Relaxed surfaces of Fe3Sn2S2 (R-3m)

Miller indices refer to the conventional cell with roughly a = 5.5 Å, c = 13.4 Å. A slab's termination, or an adsorbate's site, needn't be the most stable one. Unless it was free, the lattice is the bulk crystal's, which may come from another functional.

A (0001) slab (18 Fe, 12 S and 12 Sn atoms, net moment 43.2 μB), relaxed in r2SCAN:
42
Lattice="5.4996 0 0 0 9.5256 0 0 0 27.916" pbc="T T F"
Sn 0 0.032 7.179
S 0 3.113 7.693
S 2.75 8.033 7.698
Fe 0 1.595 9.409
Fe 1.408 8.753 9.403
Fe 4.092 8.753 9.403
Fe 1.208 3.799 9.459
Fe 4.291 3.799 9.459
Sn 0 6.343 9.526
Fe 2.75 6.673 9.475
Sn 2.75 1.581 9.626
S 2.75 4.81 10.762
S 0 9.514 10.995
Sn 2.75 7.985 11.75
Sn 0 3.15 11.751
S 0 6.359 12.34
S 2.75 1.602 12.404
Sn 0 0 13.958
Fe 2.75 0 13.958
Fe 1.362 2.415 13.955
Fe 4.138 2.415 13.955
Fe 0 4.763 13.958
Sn 2.75 4.763 13.958
Fe 1.362 7.111 13.961
Fe 4.138 7.111 13.961
S 2.75 7.924 15.512
S 0 3.166 15.576
Sn 2.75 1.54 16.166
Sn 0 6.375 16.165
S 0 0.012 16.921
S 2.75 4.716 17.154
Sn 2.75 7.944 18.29
Fe 2.75 2.853 18.441
Sn 0 3.183 18.39
Fe 1.408 0.773 18.513
Fe 4.092 0.773 18.513
Fe 1.208 5.726 18.457
Fe 4.291 5.726 18.457
Fe 0 7.931 18.507
S 2.75 1.492 20.218
S 0 6.413 20.224
Sn 0 9.493 20.737

A (0001) slab (9 Fe, 6 S and 6 Sn atoms, net moment 21.7 μB), relaxed in r2SCAN with the first 7 atoms held:
21
Lattice="5.4996 0 0 -2.7498 4.7628 0 0 0 27.2422" pbc="T T F"
Sn 0 3.175 11.685
S 2.75 1.588 12.359
Sn 0 0 13.958
Fe 2.75 0 13.958
Fe -1.375 2.381 13.958
Fe 1.375 2.381 13.958
S 0 3.175 15.557
Sn 0 0 7.21
S 0 3.175 7.749
Fe 0 1.6 9.401
Fe -1.364 3.963 9.401
Fe 1.364 3.963 9.401
Sn 2.75 1.588 9.614
S 0 0 10.991
Sn 2.75 1.588 16.246
S 0 0 16.91
Fe 1.336 0.771 18.529
Fe 4.164 0.771 18.529
Fe 2.75 3.22 18.529
Sn 0 3.175 18.596
S 2.75 1.588 20.106
